Relaxed structures from a DFT study of interstitial Cu at the threading edge (a-type) dislocation in GaN (P63mc)

They can include metastable forms and reference structures, such as a clean host or a free molecule. Learned potentials proposed many of the starting structures, and made any amorphous part.

The defect in the perfect supercell (CuGa336N336, charge +3), relaxed in r2SCAN:
673
Lattice="17.5099 -19.2996 0 20.6935 19.2996 0 0 0 10.3674" pbc="T T T"
Cu 15.92 -16.544 1.371
N 22.303 -14.699 1.949
N 11.133 -11.935 1.948
N 20.707 -11.934 1.948
N 23.884 -11.943 1.948
N 9.548 -9.185 1.947
N 12.732 -9.181 1.947
N 15.92 -9.182 1.948
N 19.109 -9.181 1.947
N 22.292 -9.184 1.947
N 25.473 -9.189 1.946
N 7.959 -6.432 1.946
N 11.143 -6.428 1.946
N 14.328 -6.428 1.947
N 17.513 -6.427 1.947
N 20.698 -6.428 1.946
N 23.881 -6.43 1.946
N 27.063 -6.434 1.946
N 30.246 -6.439 1.946
N 6.37 -3.678 1.947
N 9.552 -3.674 1.946
N 12.736 -3.673 1.946
N 15.92 -3.672 1.946
N 19.105 -3.673 1.946
N 22.288 -3.674 1.946
N 25.471 -3.676 1.946
N 28.653 -3.679 1.946
N 31.835 -3.686 1.947
N 4.781 -0.922 1.948
N 7.963 -0.919 1.947
N 11.146 -0.918 1.946
N 14.329 -0.917 1.946
N 17.512 -0.917 1.946
N 20.696 -0.918 1.946
N 23.879 -0.919 1.946
N 27.061 -0.92 1.946
N 30.242 -0.923 1.947
N 6.378 1.84 1.948
N 9.557 1.839 1.947
N 12.738 1.839 1.946
N 15.921 1.838 1.946
N 19.104 1.838 1.946
N 22.286 1.838 1.946
N 25.467 1.838 1.946
N 28.646 1.838 1.947
N 7.968 4.597 1.947
N 11.147 4.595 1.946
N 14.329 4.594 1.946
N 17.512 4.593 1.946
N 20.695 4.594 1.946
N 23.877 4.594 1.946
N 27.056 4.596 1.946
N 30.231 4.6 1.948
N 15.92 7.349 1.946
N 19.103 7.349 1.946
N 22.286 7.349 1.946
N 9.555 7.353 1.946
N 12.737 7.35 1.946
N 25.469 7.351 1.946
N 28.65 7.355 1.947
N 11.145 10.107 1.946
N 14.328 10.104 1.946
N 17.512 10.103 1.946
N 20.695 10.104 1.946
N 23.879 10.105 1.946
N 27.061 10.109 1.946
N 15.918 12.857 1.946
N 19.103 12.857 1.947
N 22.288 12.857 1.946
N 25.471 12.862 1.946
N 17.508 15.605 1.948
N 20.699 15.606 1.948
N 23.881 15.615 1.947
N 17.562 -17.49 1.966
N 19.144 -14.68 1.95
N 15.92 -14.649 1.968
N 14.321 -11.932 1.95
N 17.519 -11.932 1.95
N 36.613 -0.967 1.95
N 1.6 -0.933 1.95
N 33.423 -0.933 1.95
N 3.202 1.839 1.951
N 31.822 1.838 1.95
N 34.972 1.81 1.966
N 33.389 4.619 1.95
Ga 20.731 -15.622 2.593
Ga 22.298 -12.859 2.589
Ga 12.718 -12.835 2.592
Ga 15.92 -12.808 2.602
Ga 19.123 -12.834 2.592
Ga 11.137 -10.095 2.588
Ga 14.323 -10.086 2.589
Ga 17.517 -10.086 2.589
Ga 20.703 -10.094 2.588
Ga 23.883 -10.104 2.587
Ga 27.064 -10.108 2.586
Ga 25.472 -7.35 2.586
Ga 28.653 -7.355 2.586
Ga 9.55 -7.346 2.586
Ga 12.734 -7.341 2.587
Ga 15.92 -7.34 2.587
Ga 19.107 -7.34 2.587
Ga 22.291 -7.345 2.586
Ga 4.782 -4.602 2.586
Ga 7.962 -4.595 2.586
Ga 11.144 -4.59 2.586
Ga 14.328 -4.588 2.586
Ga 17.512 -4.588 2.586
Ga 20.697 -4.589 2.586
Ga 23.88 -4.592 2.585
Ga 27.061 -4.597 2.585
Ga 30.241 -4.603 2.586
Ga 3.2 -1.853 2.588
Ga 31.823 -1.854 2.588
Ga 35.005 -1.871 2.592
Ga 6.376 -1.842 2.587
Ga 9.555 -1.837 2.586
Ga 12.737 -1.834 2.586
Ga 15.92 -1.834 2.586
Ga 19.104 -1.834 2.585
Ga 22.287 -1.835 2.585
Ga 25.468 -1.838 2.585
Ga 28.647 -1.843 2.586
Ga 1.643 0.891 2.601
Ga 4.798 0.913 2.588
Ga 7.969 0.918 2.587
Ga 11.148 0.92 2.586
Ga 14.329 0.921 2.586
Ga 17.512 0.921 2.586
Ga 20.695 0.921 2.585
Ga 23.876 0.919 2.585
Ga 27.054 0.917 2.586
Ga 30.226 0.912 2.588
Ga 33.38 0.891 2.601
Ga 6.384 3.678 2.588
Ga 9.558 3.677 2.586
Ga 12.738 3.677 2.586
Ga 15.921 3.677 2.586
Ga 19.103 3.676 2.585
Ga 22.285 3.676 2.585
Ga 25.465 3.676 2.586
Ga 28.64 3.676 2.587
Ga 31.802 3.677 2.592
Ga 7.966 6.436 2.587
Ga 11.146 6.434 2.586
Ga 14.329 6.432 2.586
Ga 17.512 6.432 2.585
Ga 20.695 6.432 2.585
Ga 23.877 6.433 2.585
Ga 27.058 6.434 2.586
Ga 30.236 6.44 2.589
Ga 12.736 9.188 2.586
Ga 15.92 9.187 2.585
Ga 19.103 9.186 2.585
Ga 22.287 9.187 2.585
Ga 25.47 9.189 2.586
Ga 28.651 9.194 2.586
Ga 14.326 11.94 2.586
Ga 17.511 11.939 2.586
Ga 20.696 11.94 2.586
Ga 23.881 11.941 2.586
Ga 27.063 11.946 2.586
Ga 15.914 14.689 2.587
Ga 19.104 14.69 2.589
Ga 22.293 14.69 2.587
Ga 20.712 17.429 2.592
Ga 14.214 -15.556 2.681
Ga 17.626 -15.555 2.681
Ga 36.613 0.786 2.679
N 20.702 -15.622 4.544
N 12.733 -12.861 4.543
N 15.92 -12.856 4.547
N 19.108 -12.86 4.543
N 22.29 -12.864 4.542
N 11.143 -10.104 4.54
N 14.327 -10.101 4.54
N 17.513 -10.101 4.54
N 20.697 -10.103 4.54
N 23.88 -10.107 4.539
N 27.063 -10.11 4.538
N 25.471 -7.352 4.538
N 28.653 -7.355 4.538
N 9.553 -7.35 4.538
N 12.736 -7.346 4.539
N 15.92 -7.346 4.539
N 19.105 -7.346 4.539
N 22.288 -7.348 4.538
N 4.78 -4.599 4.539
N 7.962 -4.595 4.538
N 11.145 -4.592 4.538
N 14.329 -4.591 4.538
N 17.512 -4.591 4.538
N 20.696 -4.591 4.538
N 23.879 -4.594 4.538
N 27.061 -4.597 4.538
N 30.244 -4.601 4.538
N 3.191 -1.844 4.54
N 6.372 -1.84 4.539
N 9.554 -1.837 4.538
N 12.737 -1.836 4.538
N 15.92 -1.835 4.538
N 19.104 -1.836 4.538
N 22.287 -1.837 4.537
N 25.47 -1.839 4.538
N 28.652 -1.842 4.538
N 31.833 -1.845 4.539
N 35.019 -1.847 4.543
N 1.602 0.913 4.548
N 4.784 0.916 4.54
N 7.965 0.918 4.539
N 11.146 0.919 4.538
N 14.329 0.92 4.538
N 17.512 0.92 4.538
N 20.695 0.919 4.537
N 23.878 0.918 4.538
N 27.059 0.917 4.538
N 30.24 0.915 4.54
N 33.421 0.912 4.547
N 6.374 3.676 4.54
N 9.555 3.676 4.539
N 12.737 3.676 4.538
N 15.92 3.675 4.538
N 19.104 3.675 4.537
N 22.287 3.675 4.537
N 25.469 3.675 4.538
N 28.65 3.674 4.54
N 31.832 3.676 4.543
N 7.962 6.433 4.539
N 11.145 6.432 4.538
N 14.328 6.431 4.538
N 17.512 6.431 4.538
N 20.695 6.431 4.537
N 23.879 6.431 4.538
N 27.062 6.432 4.539
N 30.244 6.434 4.541
N 12.736 9.187 4.538
N 15.92 9.186 4.538
N 19.104 9.186 4.538
N 22.288 9.187 4.538
N 25.471 9.188 4.538
N 28.654 9.191 4.539
N 14.327 11.942 4.538
N 17.511 11.942 4.539
N 20.696 11.942 4.539
N 23.881 11.943 4.538
N 27.064 11.946 4.538
N 15.917 14.697 4.54
N 19.104 14.698 4.541
N 22.29 14.698 4.54
N 20.698 17.453 4.543
N 14.316 -15.617 4.586
N 17.524 -15.616 4.587
N 36.614 0.904 4.586
Ga 17.528 -17.472 5.193
Ga 15.92 -14.686 5.194
Ga 19.134 -14.686 5.205
Ga 22.3 -14.701 5.182
Ga 11.135 -11.938 5.182
Ga 14.32 -11.932 5.181
Ga 17.521 -11.932 5.181
Ga 20.705 -11.937 5.182
Ga 23.884 -11.944 5.179
Ga 9.549 -9.186 5.179
Ga 12.732 -9.181 5.179
Ga 15.92 -9.18 5.179
Ga 19.108 -9.181 5.179
Ga 22.292 -9.185 5.179
Ga 25.473 -9.19 5.178
Ga 7.96 -6.433 5.178
Ga 11.143 -6.429 5.178
Ga 14.328 -6.427 5.178
Ga 17.513 -6.427 5.178
Ga 20.698 -6.428 5.178
Ga 23.881 -6.432 5.178
Ga 27.062 -6.436 5.177
Ga 30.245 -6.44 5.178
Ga 6.371 -3.679 5.178
Ga 9.553 -3.676 5.178
Ga 12.737 -3.674 5.178
Ga 15.921 -3.673 5.178
Ga 19.105 -3.673 5.177
Ga 22.288 -3.675 5.177
Ga 25.47 -3.678 5.177
Ga 28.652 -3.681 5.178
Ga 31.834 -3.687 5.179
Ga 36.613 -0.957 5.204
Ga 1.601 -0.935 5.181
Ga 4.783 -0.924 5.179
Ga 7.964 -0.921 5.178
Ga 11.146 -0.919 5.178
Ga 14.329 -0.918 5.178
Ga 17.512 -0.918 5.177
Ga 20.696 -0.919 5.177
Ga 23.878 -0.92 5.177
Ga 27.06 -0.922 5.178
Ga 30.24 -0.925 5.179
Ga 33.423 -0.936 5.181
Ga 3.202 1.838 5.181
Ga 6.378 1.837 5.18
Ga 9.557 1.838 5.178
Ga 12.738 1.838 5.178
Ga 15.921 1.837 5.177
Ga 19.104 1.837 5.177
Ga 22.286 1.837 5.177
Ga 25.467 1.836 5.178
Ga 28.646 1.836 5.179
Ga 31.822 1.837 5.181
Ga 35.006 1.827 5.193
Ga 7.967 4.596 5.179
Ga 11.147 4.594 5.178
Ga 14.329 4.593 5.178
Ga 17.512 4.593 5.177
Ga 20.695 4.593 5.177
Ga 23.877 4.593 5.177
Ga 27.057 4.595 5.178
Ga 30.234 4.598 5.182
Ga 33.4 4.612 5.205
Ga 12.737 7.349 5.178
Ga 15.92 7.348 5.177
Ga 19.104 7.348 5.177
Ga 22.287 7.348 5.177
Ga 9.555 7.352 5.178
Ga 25.469 7.35 5.178
Ga 28.65 7.354 5.179
Ga 11.145 10.106 5.178
Ga 14.328 10.103 5.178
Ga 17.512 10.103 5.178
Ga 20.696 10.103 5.178
Ga 23.879 10.104 5.178
Ga 27.061 10.108 5.178
Ga 15.918 12.856 5.178
Ga 19.104 12.856 5.179
Ga 22.289 12.857 5.178
Ga 25.472 12.861 5.178
Ga 17.509 15.607 5.182
Ga 20.698 15.607 5.182
Ga 23.883 15.614 5.179
N 17.519 -17.466 7.143
N 15.92 -14.695 7.143
N 19.115 -14.696 7.146
N 22.292 -14.702 7.135
N 11.141 -11.943 7.134
N 14.321 -11.937 7.131
N 17.519 -11.937 7.131
N 20.699 -11.942 7.135
N 23.882 -11.945 7.132
N 9.55 -9.187 7.131
N 12.734 -9.184 7.131
N 15.92 -9.184 7.132
N 19.107 -9.183 7.131
N 22.29 -9.186 7.131
N 25.472 -9.189 7.13
N 7.96 -6.432 7.13
N 11.143 -6.429 7.13
N 14.328 -6.428 7.13
N 17.513 -6.428 7.13
N 20.698 -6.429 7.13
N 23.881 -6.431 7.13
N 27.063 -6.434 7.13
N 30.246 -6.438 7.13
N 6.369 -3.677 7.13
N 9.552 -3.674 7.13
N 12.736 -3.673 7.13
N 15.92 -3.673 7.13
N 19.104 -3.673 7.13
N 22.288 -3.674 7.13
N 25.471 -3.676 7.13
N 28.654 -3.679 7.13
N 31.836 -3.683 7.131
N 1.597 -0.93 7.131
N 4.779 -0.921 7.132
N 7.962 -0.919 7.13
N 11.145 -0.918 7.13
N 14.328 -0.917 7.13
N 17.512 -0.917 7.13
N 20.696 -0.918 7.129
N 23.879 -0.919 7.129
N 27.062 -0.92 7.13
N 30.244 -0.922 7.131
N 33.427 -0.931 7.131
N 36.613 -0.934 7.145
N 3.196 1.841 7.131
N 6.374 1.839 7.132
N 9.555 1.839 7.13
N 12.737 1.839 7.13
N 15.92 1.838 7.13
N 19.104 1.838 7.129
N 22.287 1.838 7.129
N 25.469 1.838 7.13
N 28.65 1.838 7.131
N 31.828 1.839 7.131
N 35.014 1.834 7.143
N 7.964 4.596 7.131
N 11.146 4.595 7.13
N 14.329 4.594 7.13
N 17.512 4.594 7.13
N 20.695 4.594 7.129
N 23.878 4.594 7.13
N 27.06 4.595 7.131
N 30.241 4.597 7.134
N 33.418 4.603 7.146
N 15.92 7.349 7.13
N 19.104 7.349 7.13
N 22.287 7.35 7.129
N 9.554 7.352 7.13
N 12.737 7.35 7.13
N 25.47 7.351 7.13
N 28.652 7.353 7.131
N 11.145 10.107 7.13
N 14.328 10.105 7.13
N 17.512 10.104 7.13
N 20.695 10.105 7.13
N 23.879 10.106 7.13
N 27.062 10.108 7.13
N 15.919 12.86 7.131
N 19.103 12.86 7.131
N 22.287 12.86 7.131
N 25.471 12.863 7.13
N 17.511 15.616 7.134
N 20.696 15.616 7.134
N 23.881 15.617 7.131
Ga 14.318 -15.618 7.756
Ga 17.522 -15.617 7.756
Ga 20.71 -15.623 7.777
Ga 12.729 -12.853 7.777
Ga 19.111 -12.852 7.777
Ga 22.293 -12.861 7.772
Ga 15.92 -12.837 7.752
Ga 11.141 -10.101 7.771
Ga 14.325 -10.094 7.77
Ga 17.515 -10.093 7.77
Ga 20.7 -10.1 7.771
Ga 23.882 -10.105 7.77
Ga 27.064 -10.109 7.769
Ga 25.472 -7.351 7.769
Ga 28.654 -7.355 7.769
Ga 9.551 -7.348 7.77
Ga 12.735 -7.343 7.77
Ga 15.92 -7.342 7.77
Ga 19.106 -7.342 7.77
Ga 22.289 -7.346 7.769
Ga 4.781 -4.601 7.769
Ga 7.962 -4.595 7.769
Ga 11.144 -4.591 7.769
Ga 14.328 -4.589 7.769
Ga 17.512 -4.589 7.769
Ga 20.697 -4.59 7.769
Ga 23.88 -4.593 7.769
Ga 27.061 -4.597 7.769
Ga 30.242 -4.602 7.769
Ga 35.015 -1.853 7.777
Ga 3.195 -1.848 7.77
Ga 6.374 -1.841 7.77
Ga 9.555 -1.837 7.769
Ga 12.737 -1.835 7.769
Ga 15.92 -1.834 7.769
Ga 19.104 -1.834 7.769
Ga 22.287 -1.836 7.769
Ga 25.469 -1.838 7.769
Ga 28.649 -1.842 7.769
Ga 31.829 -1.849 7.77
Ga 1.618 0.905 7.751
Ga 4.79 0.915 7.77
Ga 7.967 0.919 7.77
Ga 11.147 0.921 7.77
Ga 14.329 0.921 7.769
Ga 17.512 0.921 7.769
Ga 20.695 0.921 7.769
Ga 23.877 0.919 7.769
Ga 27.057 0.917 7.769
Ga 30.233 0.914 7.77
Ga 33.406 0.904 7.751
Ga 36.613 0.906 7.756
Ga 6.377 3.677 7.771
Ga 9.556 3.677 7.77
Ga 12.738 3.677 7.769
Ga 15.92 3.677 7.769
Ga 19.103 3.677 7.769
Ga 22.286 3.676 7.769
Ga 25.467 3.676 7.769
Ga 28.646 3.676 7.771
Ga 31.824 3.676 7.777
Ga 7.964 6.435 7.77
Ga 11.146 6.434 7.769
Ga 14.329 6.433 7.769
Ga 17.512 6.432 7.769
Ga 20.695 6.432 7.769
Ga 23.878 6.433 7.769
Ga 27.059 6.434 7.77
Ga 30.24 6.437 7.771
Ga 12.736 9.188 7.769
Ga 15.92 9.187 7.769
Ga 19.104 9.187 7.769
Ga 22.287 9.187 7.769
Ga 25.47 9.189 7.769
Ga 28.652 9.193 7.77
Ga 14.327 11.942 7.769
Ga 17.511 11.941 7.769
Ga 20.696 11.941 7.769
Ga 23.88 11.943 7.769
Ga 27.063 11.946 7.769
Ga 15.916 14.695 7.77
Ga 19.104 14.694 7.771
Ga 22.291 14.695 7.77
Ga 20.702 17.447 7.777
N 14.317 -15.618 9.717
N 17.523 -15.617 9.717
N 20.702 -15.625 9.731
N 12.735 -12.859 9.73
N 19.106 -12.859 9.731
N 22.289 -12.864 9.725
N 15.92 -12.816 9.707
N 11.143 -10.104 9.723
N 14.326 -10.094 9.723
N 17.515 -10.094 9.723
N 20.697 -10.103 9.723
N 23.88 -10.108 9.723
N 27.062 -10.111 9.722
N 25.471 -7.352 9.722
N 28.653 -7.356 9.721
N 9.553 -7.35 9.722
N 12.736 -7.344 9.722
N 15.92 -7.344 9.722
N 19.105 -7.344 9.722
N 22.288 -7.348 9.722
N 4.782 -4.601 9.722
N 7.963 -4.596 9.722
N 11.145 -4.591 9.722
N 14.329 -4.59 9.722
N 17.512 -4.59 9.722
N 20.696 -4.591 9.721
N 23.879 -4.594 9.721
N 27.061 -4.598 9.721
N 30.242 -4.602 9.722
N 31.828 -1.85 9.723
N 3.195 -1.849 9.723
N 6.374 -1.841 9.722
N 9.555 -1.837 9.722
N 12.737 -1.836 9.722
N 15.92 -1.835 9.722
N 19.104 -1.835 9.721
N 22.287 -1.837 9.721
N 25.469 -1.839 9.721
N 28.65 -1.843 9.722
N 35.017 -1.846 9.73
N 1.638 0.892 9.706
N 4.791 0.915 9.723
N 7.967 0.918 9.722
N 11.147 0.919 9.722
N 14.329 0.92 9.722
N 17.512 0.92 9.721
N 20.695 0.919 9.721
N 23.877 0.918 9.721
N 27.057 0.916 9.722
N 30.233 0.913 9.723
N 33.386 0.892 9.706
N 36.614 0.905 9.717
N 6.374 3.676 9.724
N 9.555 3.676 9.722
N 12.737 3.676 9.722
N 15.92 3.676 9.721
N 19.104 3.675 9.721
N 22.286 3.675 9.721
N 25.469 3.675 9.722
N 28.65 3.674 9.723
N 31.832 3.674 9.73
N 7.962 6.434 9.723
N 11.145 6.432 9.722
N 14.328 6.431 9.722
N 17.512 6.431 9.721
N 20.695 6.431 9.721
N 23.879 6.431 9.721
N 27.062 6.432 9.722
N 30.245 6.434 9.724
N 12.736 9.187 9.722
N 15.92 9.186 9.722
N 19.104 9.186 9.721
N 22.288 9.187 9.721
N 25.471 9.188 9.722
N 28.654 9.19 9.722
N 14.327 11.942 9.722
N 17.512 11.942 9.722
N 20.696 11.942 9.722
N 23.881 11.943 9.722
N 27.064 11.945 9.722
N 15.917 14.697 9.723
N 19.104 14.698 9.724
N 22.29 14.697 9.723
N 20.7 17.454 9.73
Ga 17.584 -17.504 10.282
Ga 15.92 -14.622 10.283
Ga 34.95 1.795 10.282
Ga 19.12 -14.694 10.36
Ga 22.3 -14.7 10.363
Ga 11.135 -11.938 10.363
Ga 14.315 -11.921 10.365
Ga 17.526 -11.921 10.364
Ga 20.706 -11.937 10.363
Ga 23.884 -11.944 10.362
Ga 9.549 -9.186 10.361
Ga 12.731 -9.178 10.362
Ga 15.92 -9.177 10.362
Ga 19.11 -9.177 10.362
Ga 22.292 -9.184 10.361
Ga 25.473 -9.19 10.361
Ga 7.961 -6.433 10.361
Ga 11.143 -6.428 10.361
Ga 14.328 -6.426 10.361
Ga 17.513 -6.426 10.361
Ga 20.698 -6.427 10.361
Ga 23.881 -6.432 10.361
Ga 27.062 -6.436 10.361
Ga 30.244 -6.441 10.361
Ga 6.372 -3.68 10.361
Ga 9.553 -3.675 10.361
Ga 12.736 -3.673 10.361
Ga 15.92 -3.672 10.361
Ga 19.105 -3.673 10.361
Ga 22.288 -3.674 10.361
Ga 25.47 -3.678 10.361
Ga 28.651 -3.682 10.361
Ga 31.832 -3.691 10.361
Ga 1.609 -0.946 10.364
Ga 4.787 -0.926 10.362
Ga 7.965 -0.921 10.361
Ga 11.146 -0.919 10.361
Ga 14.329 -0.918 10.361
Ga 17.512 -0.918 10.361
Ga 20.696 -0.919 10.361
Ga 23.878 -0.92 10.361
Ga 27.058 -0.922 10.361
Ga 30.237 -0.927 10.361
Ga 33.415 -0.946 10.364
Ga 36.613 -0.941 10.36
Ga 3.215 1.837 10.365
Ga 6.382 1.837 10.362
Ga 9.558 1.838 10.362
Ga 12.738 1.838 10.361
Ga 15.921 1.837 10.361
Ga 19.104 1.837 10.361
Ga 22.286 1.837 10.361
Ga 25.466 1.836 10.361
Ga 28.642 1.836 10.362
Ga 31.809 1.836 10.365
Ga 7.967 4.596 10.362
Ga 11.147 4.594 10.361
Ga 14.329 4.593 10.361
Ga 17.512 4.593 10.361
Ga 20.695 4.593 10.361
Ga 23.877 4.593 10.361
Ga 27.057 4.595 10.361
Ga 30.234 4.598 10.363
Ga 33.413 4.605 10.36
Ga 12.737 7.349 10.361
Ga 15.92 7.348 10.361
Ga 19.104 7.348 10.361
Ga 22.287 7.349 10.361
Ga 9.555 7.352 10.361
Ga 25.469 7.35 10.361
Ga 28.65 7.354 10.362
Ga 11.145 10.106 10.361
Ga 14.328 10.103 10.361
Ga 17.512 10.102 10.361
Ga 20.696 10.103 10.361
Ga 23.879 10.104 10.361
Ga 27.062 10.108 10.361
Ga 15.918 12.856 10.361
Ga 19.104 12.856 10.362
Ga 22.289 12.857 10.361
Ga 25.473 12.86 10.361
Ga 17.509 15.606 10.362
Ga 20.698 15.607 10.363
Ga 23.885 15.61 10.362
